Relaxed structures: Pnma LaCrO3(001) on F-43m InAs(110)

2 cells of LaCrO3(001) on 3 of InAs(110), with [010] along [1-1-2]; the film is strained by −3.6% and −3.7% in the plane and +2.9% along its normal. The learned potential PET-MAD placed the film on the substrate, for up to three pairs of terminations. DFT then relaxed up to 6 Å on each side of the interface, with the rest of the substrate held and the rest of the film rigid, and the same atoms of each slab alone.

The interface (33 As, 28 Cr, 33 In, 28 La and 84 O atoms), relaxed in r2SCAN+rVV10:
206
Lattice="4.3047 6.0877 0 -8.6093 6.0877 0 0 0 56" pbc="T T F"
As -2.147 1.722 6.632
As -6.452 7.81 6.632
As -2.147 7.81 6.632
In 0.003 0.433 7.364
In -4.302 6.521 7.364
In 0.003 6.521 7.364
In -2.143 3.034 8.943
In -6.447 9.122 8.943
In -2.143 9.122 8.943
As -4.296 4.554 9.066
As 0.009 4.554 9.066
As -4.296 10.642 9.066
In 0.003 0.021 11.218
As -2.148 1.553 11.159
In -4.301 6.109 11.218
In 0.003 6.109 11.218
As -6.453 7.641 11.159
As -2.148 7.641 11.159
In -2.152 3.044 13.335
In 2.152 3.044 13.335
As -4.305 4.566 13.335
As 0 4.566 13.335
In -2.152 9.132 13.335
As -4.305 10.653 13.335
In 0 0 15.487
As -2.152 1.522 15.487
In -4.305 6.088 15.487
In 0 6.088 15.487
As -6.457 7.61 15.487
As -2.152 7.61 15.487
In -2.152 3.044 17.64
In 2.152 3.044 17.64
As -4.305 4.566 17.64
As 0 4.566 17.64
In -2.152 9.132 17.64
As -4.305 10.653 17.64
In 0 0 19.792
As -2.152 1.522 19.792
In -4.305 6.088 19.792
In 0 6.088 19.792
As -6.457 7.61 19.792
As -2.152 7.61 19.792
In -2.152 3.044 21.944
In 2.152 3.044 21.944
As -4.305 4.566 21.944
As 0 4.566 21.944
In -2.152 9.132 21.944
As -4.305 10.653 21.944
In -0.024 0.071 24.04
As -2.114 7.555 23.991
In 0.031 6.032 24.136
In -4.299 6.105 24.075
As -2.182 1.567 24.17
As -6.453 7.652 24.164
In -2.083 9.197 25.991
As -4.295 10.611 26.093
As -4.262 4.592 26.221
As -0.051 4.551 26.34
In -2.175 3.002 26.431
In 2.118 3.083 26.371
In -4.277 6.499 28.006
In -8.536 6.175 28.064
As -2.176 7.95 28.195
In -0.108 6.372 28.261
As 2.184 7.547 28.604
As -6.469 7.747 28.604
O -4.469 11.486 30.062
O 0.196 3.453 30.158
O -3.993 6.299 30.159
O -0.249 8.65 30.276
O -0.076 6.013 30.59
O -4.245 8.97 30.928
La 2.169 4.381 30.989
La -0.007 1.423 31.242
Cr -5.284 7.419 31.168
La -2.132 7.526 31.212
Cr 1.022 7.577 31.159
Cr -0.923 4.426 31.27
Cr -3.33 10.545 31.283
La -4.279 4.431 31.422
O -6.45 5.936 31.468
O -2.122 2.962 31.602
O 2.139 6.39 32.364
O -6.435 8.495 32.422
O -2.151 9.562 32.549
O -2.058 5.485 32.557
O 0.057 4.003 32.796
O -4.337 6.952 32.803
O 0.057 7.963 32.84
O -4.263 11.039 32.819
O -0.018 1.425 33.644
O -4.256 4.432 33.794
Cr 1.09 2.928 34.028
La -6.458 5.976 34.013
Cr 3.228 5.973 34.017
La -2.134 2.962 34.054
Cr -3.216 5.986 34.082
La 0.041 5.98 34.095
La -4.3 8.994 34.065
Cr -1.051 9.008 34.091
O 2.191 4.43 34.441
O -2.163 7.518 34.443
O 2.225 6.996 35.35
O -6.569 8.007 35.413
O -2.062 10.049 35.39
O -0.1 3.448 35.502
O -2.251 5.005 35.465
O -4.421 6.498 35.518
O 0.078 8.512 35.599
O -4.22 11.589 35.559
O 0.008 5.981 36.465
O -4.297 9.025 36.465
La -0.013 1.429 36.894
Cr -1.054 4.448 36.887
La 2.208 4.419 36.884
La -4.317 4.473 36.894
Cr -5.358 7.492 36.887
La -2.097 7.463 36.884
Cr 1.099 7.492 36.888
Cr -3.206 10.536 36.888
O -2.118 2.917 37.309
O -6.423 5.96 37.309
O 0.226 3.886 38.245
O 2.071 6.453 38.224
O -4.079 6.93 38.245
O -2.234 9.496 38.224
O -1.928 5.408 38.365
O -0.081 7.975 38.387
O -6.232 8.452 38.365
O -4.385 11.019 38.387
O 0.034 1.396 39.302
O -4.271 4.439 39.302
Cr 1.098 2.926 39.724
La -2.165 2.951 39.719
La 0.055 5.942 39.729
La -6.47 5.995 39.719
Cr -3.206 5.97 39.724
Cr 3.251 5.97 39.724
La -4.25 8.986 39.729
Cr -1.054 9.014 39.724
O 2.161 4.459 40.146
O -2.144 7.503 40.146
O -0.184 3.488 41.08
O -4.488 6.532 41.08
O 2.275 7.008 41.059
O -2.03 10.052 41.059
O -2.336 5.01 41.204
O -6.641 8.053 41.204
O 0.124 8.53 41.224
O -4.181 11.574 41.224
O 0.008 5.981 42.138
O -4.297 9.025 42.138
La -0.013 1.429 42.566
Cr -1.054 4.448 42.559
La 2.208 4.419 42.556
La -4.317 4.473 42.566
Cr -5.358 7.492 42.559
La -2.097 7.463 42.556
Cr 1.099 7.492 42.56
Cr -3.206 10.536 42.56
O -2.118 2.917 42.982
O -6.423 5.96 42.982
O 0.226 3.886 43.917
O 2.071 6.453 43.897
O -4.079 6.93 43.917
O -2.234 9.496 43.897
O -1.957 5.428 43.954
O -6.261 8.472 43.954
O -0.041 7.992 44.099
O -4.346 11.036 44.099
O 0.009 1.41 45.01
O -4.295 4.454 45.01
La -2.142 2.92 45.363
Cr 1.099 2.918 45.395
La 0.031 5.935 45.434
La -6.447 5.964 45.363
Cr -3.206 5.962 45.395
Cr 3.259 5.961 45.408
La -4.273 8.978 45.434
Cr -1.046 9.005 45.408
O 2.174 4.442 45.766
O -2.131 7.486 45.766
O -2.149 4.943 46.603
O 2.154 6.98 46.583
O -6.454 7.986 46.603
O -2.15 10.024 46.583
O -0.038 3.47 46.987
O -4.343 6.513 46.987
O 0.059 8.487 47.068
O -4.245 11.53 47.068
O 0.021 5.959 48.1
O -4.284 9.003 48.1
Cr -1.265 4.528 48.212
La 2.173 4.455 48.203
Cr 1.294 7.423 48.21
La -2.131 7.498 48.203
Cr -5.57 7.572 48.212
Cr -3.011 10.467 48.21
La 0.012 1.423 48.427
La -4.292 4.466 48.427
O -2.108 2.925 48.728
O -6.412 5.969 48.728
O -2.451 5.549 49.319
O 2.472 6.41 49.316
O -6.756 8.592 49.319
O -1.833 9.454 49.316

The strained slab of Pnma LaCrO3(001) alone (28 Cr, 28 La and 84 O atoms), relaxed in r2SCAN+rVV10:
140
Lattice="4.3047 6.0877 0 -8.6093 6.0877 0 0 0 33.6" pbc="T T F"
O 0.318 3.4 7.249
O -3.987 6.444 7.249
O -0.285 8.583 7.257
O -4.591 11.627 7.257
O 0.013 5.995 7.882
O -4.293 9.039 7.882
La 2.168 4.465 8.171
La -2.136 7.509 8.17
La 0.012 1.426 8.349
Cr -0.886 4.405 8.321
La -4.292 4.47 8.349
Cr -5.191 7.449 8.321
Cr 0.917 7.578 8.331
Cr -3.388 10.622 8.331
O -2.139 2.951 8.481
O -6.444 5.995 8.48
O 2.14 6.495 9.539
O -2.164 9.539 9.538
O -2.095 5.48 9.56
O -6.4 8.524 9.561
O -0.019 3.966 9.912
O -4.323 7.01 9.912
O 0.067 8.019 9.937
O -4.237 11.063 9.938
O 0.016 1.428 10.767
O -4.288 4.472 10.767
Cr 1.093 2.946 11.131
La -2.143 2.97 11.081
La -6.447 6.014 11.081
Cr -3.211 5.99 11.131
Cr 3.236 6.004 11.134
Cr -1.069 9.048 11.134
La 0.022 5.988 11.168
La -4.283 9.032 11.168
O 2.165 4.475 11.516
O -2.14 7.519 11.516
O 2.225 7.038 12.439
O -2.079 10.082 12.439
O -2.253 4.991 12.505
O -6.557 8.034 12.506
O -0.102 3.465 12.596
O -4.407 6.508 12.596
O 0.071 8.558 12.664
O -4.234 11.602 12.664
O 0.005 6.003 13.545
O -4.3 9.047 13.545
La -0.016 1.451 13.973
La 2.205 4.441 13.963
La -4.32 4.495 13.973
Cr -1.057 4.47 13.966
Cr -5.361 7.513 13.966
La -2.1 7.485 13.963
Cr 1.096 7.514 13.967
Cr -3.209 10.558 13.967
O -2.121 2.938 14.389
O -6.426 5.982 14.389
O 0.223 3.908 15.324
O 2.067 6.475 15.304
O -4.082 6.952 15.324
O -2.237 9.518 15.304
O -1.931 5.43 15.445
O -6.235 8.474 15.445
O -0.084 7.997 15.467
O -4.388 11.041 15.467
O 0.031 1.417 16.381
O -4.274 4.461 16.381
Cr 1.095 2.948 16.804
La -2.168 2.973 16.799
La -6.473 6.016 16.799
Cr -3.209 5.992 16.804
La 0.052 5.964 16.809
Cr 3.248 5.992 16.803
La -4.253 9.008 16.809
Cr -1.057 9.036 16.803
O 2.158 4.481 17.226
O -2.147 7.524 17.226
O 2.272 7.03 18.138
O -2.033 10.074 18.138
O -0.187 3.51 18.159
O -4.491 6.554 18.159
O -2.339 5.031 18.284
O -6.644 8.075 18.284
O 0.121 8.552 18.304
O -4.184 11.596 18.304
O 0.005 6.003 19.217
O -4.3 9.047 19.217
La -0.016 1.451 19.646
La 2.205 4.441 19.636
La -4.32 4.495 19.646
Cr -1.057 4.47 19.639
Cr -5.361 7.513 19.639
La -2.1 7.485 19.636
Cr 1.096 7.514 19.64
Cr -3.209 10.558 19.64
O -2.121 2.938 20.061
O -6.426 5.982 20.061
O 0.223 3.908 20.997
O -1.96 5.45 21.034
O 2.067 6.475 20.976
O -4.082 6.952 20.997
O -6.264 8.494 21.034
O -2.237 9.518 20.976
O -0.044 8.014 21.178
O -4.349 11.058 21.178
O 0.006 1.432 22.089
O -4.298 4.475 22.089
La -2.145 2.942 22.442
La -6.45 5.986 22.442
Cr 1.096 2.94 22.475
Cr -3.208 5.984 22.475
La 0.028 5.957 22.513
Cr 3.256 5.983 22.487
La -4.276 9 22.513
Cr -1.049 9.027 22.487
O 2.171 4.464 22.845
O -2.134 7.508 22.845
O -2.152 4.964 23.682
O 2.151 7.002 23.662
O -6.457 8.008 23.682
O -2.153 10.046 23.662
O -0.041 3.491 24.067
O -4.346 6.535 24.067
O 0.056 8.508 24.147
O -4.248 11.552 24.147
O 0.018 5.981 25.18
O -4.287 9.025 25.18
Cr -1.268 4.55 25.291
La 2.17 4.476 25.283
Cr 1.291 7.445 25.29
La -2.134 7.52 25.283
Cr -5.573 7.594 25.291
Cr -3.014 10.489 25.29
La 0.009 1.444 25.507
La -4.295 4.488 25.507
O -2.111 2.947 25.807
O -6.415 5.991 25.807
O -2.454 5.571 26.399
O 2.469 6.432 26.395
O -6.759 8.614 26.399
O -1.836 9.476 26.395

The interface (33 As, 28 Cr, 33 In, 28 La and 84 O atoms), relaxed in r2SCAN+rVV10:
206
Lattice="4.3047 6.0877 0 -8.6093 6.0877 0 0 0 56" pbc="T T F"
As -2.147 1.722 6.625
As -6.452 7.81 6.625
As -2.147 7.81 6.625
In 0.003 0.433 7.357
In -4.302 6.521 7.357
In 0.003 6.521 7.357
In -2.143 3.034 8.936
In -6.447 9.122 8.936
In -2.143 9.122 8.936
As -4.296 4.554 9.059
As 0.009 4.554 9.059
As -4.296 10.642 9.059
In 0.003 0.021 11.211
As -2.148 1.553 11.152
In -4.301 6.109 11.211
In 0.003 6.109 11.211
As -6.453 7.641 11.152
As -2.148 7.641 11.152
In -2.152 3.044 13.328
In 2.152 3.044 13.328
As -4.305 4.566 13.328
As 0 4.566 13.328
In -2.152 9.132 13.328
As -4.305 10.653 13.328
In 0 0 15.48
As -2.152 1.522 15.48
In -4.305 6.088 15.48
In 0 6.088 15.48
As -6.457 7.61 15.48
As -2.152 7.61 15.48
In -2.152 3.044 17.633
In 2.152 3.044 17.633
As -4.305 4.566 17.633
As 0 4.566 17.633
In -2.152 9.132 17.633
As -4.305 10.653 17.633
In 0 0 19.785
As -2.152 1.522 19.785
In -4.305 6.088 19.785
In 0 6.088 19.785
As -6.457 7.61 19.785
As -2.152 7.61 19.785
In -2.152 3.044 21.937
In 2.152 3.044 21.937
As -4.305 4.566 21.937
As 0 4.566 21.937
In -2.152 9.132 21.937
As -4.305 10.653 21.937
In -0.045 0.097 24.001
As -6.427 7.556 23.997
In -0.028 6.122 24.057
As -2.17 7.612 24.089
As -2.197 1.603 24.2
In -4.266 5.991 24.188
In 2.04 3.184 25.948
As -4.302 10.557 25.962
As -0.133 4.639 26.229
In -2.132 9.161 26.215
As -4.269 4.566 26.483
In -2.117 2.914 26.578
In -8.344 6.035 27.968
As -6.727 7.985 28.11
In -0.17 6.393 28.2
In -4.571 6.615 28.234
As -2.325 7.967 28.545
As 2.346 7.242 28.658
O -7.549 5.725 30.078
O -0.844 5.893 30.172
O -3.402 2.976 30.291
O -5.252 9.128 30.333
O -4.831 6.319 30.58
O -0.592 3.356 30.877
La -7.174 8.001 31.143
Cr -1.922 2.007 31.164
La -2.803 4.931 31.242
La 3.536 5.026 31.337
Cr -6.169 5.05 31.257
Cr -4.022 8.071 31.262
Cr 0.256 4.943 31.366
La -0.747 8.015 31.365
O 1.388 6.492 31.597
O -2.858 9.546 31.647
O -0.553 1.262 32.562
O 1.413 3.951 32.607
O -4.839 4.368 32.603
O -2.912 6.997 32.583
O -6.896 5.953 32.721
O -2.594 2.84 32.837
O -5.06 8.392 32.835
O -0.741 5.421 32.864
O -0.668 7.977 33.749
O -4.928 10.984 33.715
Cr -3.92 3.438 34.111
La -0.645 3.353 34.116
La -4.949 6.418 34.137
Cr -8.227 6.471 34.082
Cr -1.771 6.474 34.128
La 1.435 6.503 34.077
Cr -6.064 9.497 34.105
La -2.873 9.523 34.095
O -2.868 4.971 34.518
O -7.184 8.009 34.513
O -0.902 0.944 35.444
O -5.21 3.993 35.469
O 1.583 4.459 35.452
O -2.741 7.495 35.459
O -3.048 2.487 35.593
O -7.344 5.531 35.57
O -0.592 5.976 35.606
O -4.897 9.005 35.602
O -0.699 3.433 36.517
O -5.004 6.477 36.517
Cr -1.76 1.901 36.939
Cr -6.065 4.945 36.939
La -2.797 4.924 36.935
Cr 0.393 4.945 36.938
La -7.102 7.968 36.935
Cr -3.912 7.989 36.938
La -0.719 8.014 36.945
La -5.024 11.058 36.945
O 1.482 6.459 37.361
O -2.823 9.503 37.361
O -0.456 1.331 38.276
O 1.349 3.927 38.296
O -4.761 4.375 38.276
O -2.956 6.97 38.296
O -2.609 2.852 38.439
O -0.804 5.449 38.417
O -6.913 5.896 38.439
O -5.109 8.493 38.417
O -0.672 7.981 39.353
O -4.976 11.025 39.353
Cr -3.913 3.424 39.775
La -0.647 3.402 39.781
La -4.951 6.446 39.781
Cr -8.217 6.468 39.775
Cr -1.76 6.468 39.776
La 1.434 6.493 39.77
Cr -6.065 9.511 39.776
La -2.871 9.536 39.77
O -2.851 4.955 40.197
O -7.155 7.999 40.197
O -0.911 0.954 41.11
O -5.216 3.998 41.11
O 1.588 4.445 41.131
O -2.717 7.489 41.131
O -3.064 2.474 41.276
O -7.368 5.518 41.276
O -0.564 5.968 41.256
O -4.869 9.011 41.256
O -0.699 3.433 42.189
O -5.004 6.477 42.189
Cr -1.76 1.901 42.612
Cr -6.065 4.945 42.612
La -2.797 4.924 42.608
Cr 0.393 4.945 42.611
La -7.102 7.968 42.608
Cr -3.912 7.989 42.611
La -0.719 8.014 42.617
La -5.024 11.058 42.617
O 1.482 6.459 43.033
O -2.823 9.503 43.033
O -0.456 1.331 43.948
O -4.761 4.375 43.948
O 1.349 3.927 43.969
O -2.956 6.97 43.969
O -2.603 2.859 44.11
O -0.806 5.436 44.093
O -6.907 5.903 44.11
O -5.111 8.48 44.093
O -0.634 7.957 45.05
O -4.939 11.001 45.05
Cr -3.9 3.421 45.449
Cr -8.205 6.465 45.449
La 1.421 6.503 45.422
La -2.884 9.547 45.422
La -0.67 3.42 45.514
La -4.975 6.464 45.514
Cr -1.753 6.462 45.451
Cr -6.058 9.506 45.451
O -2.885 4.982 45.858
O -7.19 8.026 45.858
O -0.923 0.995 46.699
O -5.228 4.039 46.699
O 1.535 4.462 46.709
O -2.77 7.505 46.709
O -2.979 2.525 46.984
O -7.283 5.569 46.984
O -0.595 5.886 46.975
O -4.9 8.93 46.975
O -0.822 3.525 48.24
O -5.127 6.569 48.24
Cr -1.673 1.752 48.275
Cr -5.978 4.796 48.275
Cr 0.566 4.915 48.279
La -2.842 4.953 48.286
La -7.146 7.997 48.286
Cr -3.739 7.959 48.279
La -0.687 7.993 48.406
La -4.992 11.037 48.406
O 1.238 6.631 48.84
O -3.066 9.675 48.84
O -0.319 0.952 49.339
O 1.771 3.901 49.345
O -4.624 3.995 49.339
O -2.533 6.945 49.345

The strained slab of Pnma LaCrO3(001) alone (28 Cr, 28 La and 84 O atoms), relaxed in r2SCAN+rVV10:
140
Lattice="4.3047 6.0877 0 -8.6093 6.0877 0 0 0 33.6" pbc="T T F"
O -3.269 2.907 7.269
O -7.573 5.951 7.269
O -1.046 6.053 7.266
O -5.351 9.097 7.266
O -0.595 3.374 7.843
O -4.899 6.418 7.843
La -2.878 4.989 8.214
La -7.182 8.033 8.214
Cr -1.911 2.093 8.325
Cr 0.173 5.043 8.322
Cr -6.215 5.137 8.325
Cr -4.131 8.087 8.322
La -0.756 8.055 8.306
La -5.061 11.099 8.306
O 1.421 6.515 8.485
O -2.884 9.559 8.485
O -0.564 1.293 9.617
O 1.373 4.042 9.623
O -4.869 4.337 9.617
O -2.932 7.086 9.623
O -2.596 2.857 9.877
O -0.783 5.431 9.87
O -6.9 5.901 9.877
O -5.087 8.475 9.87
O -0.646 7.975 10.714
O -4.95 11.019 10.714
Cr -3.95 3.455 11.132
Cr -8.254 6.499 11.132
Cr -1.79 6.508 11.13
La 1.421 6.512 11.065
Cr -6.094 9.552 11.13
La -2.884 9.556 11.065
La -0.644 3.409 11.16
La -4.949 6.453 11.16
O -2.905 5.007 11.533
O -7.21 8.051 11.533
O -0.946 0.974 12.467
O -5.25 4.017 12.467
O 1.56 4.494 12.479
O -2.745 7.538 12.479
O -3.08 2.521 12.623
O -7.384 5.565 12.623
O -0.607 5.994 12.61
O -4.912 9.038 12.61
O -0.723 3.462 13.538
O -5.028 6.506 13.538
Cr -1.784 1.93 13.96
Cr -6.088 4.974 13.96
La -2.821 4.953 13.957
Cr 0.369 4.974 13.96
La -7.126 7.997 13.957
Cr -3.936 8.018 13.96
La -0.743 8.043 13.966
La -5.047 11.087 13.966
O 1.458 6.488 14.382
O -2.847 9.532 14.382
O -0.48 1.361 15.297
O 1.325 3.956 15.318
O -4.784 4.404 15.297
O -2.979 6.999 15.318
O -0.828 5.478 15.438
O -5.132 8.522 15.438
O -2.632 2.881 15.46
O -6.937 5.925 15.46
O -0.695 8.01 16.375
O -5 11.054 16.375
La -0.67 3.431 16.802
Cr -3.936 3.453 16.797
Cr -8.241 6.497 16.797
La -4.975 6.475 16.802
Cr -1.784 6.497 16.797
La 1.41 6.522 16.792
Cr -6.088 9.54 16.797
La -2.895 9.565 16.792
O -2.874 4.984 17.219
O -7.179 8.028 17.219
O -0.935 0.983 18.131
O -5.24 4.027 18.131
O 1.564 4.474 18.152
O -2.741 7.518 18.152
O -3.087 2.503 18.297
O -7.392 5.547 18.297
O -0.588 5.997 18.277
O -4.893 9.04 18.277
O -0.723 3.462 19.21
O -5.028 6.506 19.21
Cr -1.784 1.93 19.633
Cr -6.088 4.974 19.633
La -2.821 4.953 19.629
Cr 0.369 4.974 19.632
La -7.126 7.997 19.629
Cr -3.936 8.018 19.632
La -0.743 8.043 19.639
La -5.047 11.087 19.639
O 1.458 6.488 20.054
O -2.847 9.532 20.054
O -0.48 1.361 20.969
O 1.325 3.956 20.99
O -4.784 4.404 20.969
O -2.979 6.999 20.99
O -2.626 2.888 21.131
O -0.83 5.465 21.114
O -6.931 5.932 21.131
O -5.134 8.509 21.114
O -0.658 7.986 22.071
O -4.963 11.03 22.071
La 1.397 6.532 22.443
La -2.908 9.576 22.443
Cr -3.924 3.45 22.47
La -0.694 3.449 22.535
Cr -8.228 6.494 22.47
La -4.998 6.493 22.535
Cr -1.777 6.491 22.472
Cr -6.082 9.535 22.472
O -2.909 5.011 22.88
O -7.213 8.055 22.88
O -0.947 1.024 23.72
O -5.251 4.068 23.72
O 1.511 4.491 23.73
O -2.794 7.534 23.73
O -3.002 2.554 24.006
O -7.307 5.598 24.006
O -0.619 5.915 23.997
O -4.923 8.959 23.997
Cr -1.697 1.781 25.296
O -0.846 3.554 25.262
Cr -6.002 4.825 25.296
Cr 0.542 4.944 25.301
La -2.865 4.982 25.307
O -5.15 6.598 25.262
La -7.17 8.026 25.307
Cr -3.762 7.988 25.301
La -0.711 8.022 25.427
La -5.016 11.066 25.427
O 1.215 6.66 25.861
O -3.09 9.704 25.861
O -0.343 0.981 26.36
O 1.748 3.93 26.366
O -4.647 4.024 26.36
O -2.557 6.974 26.366
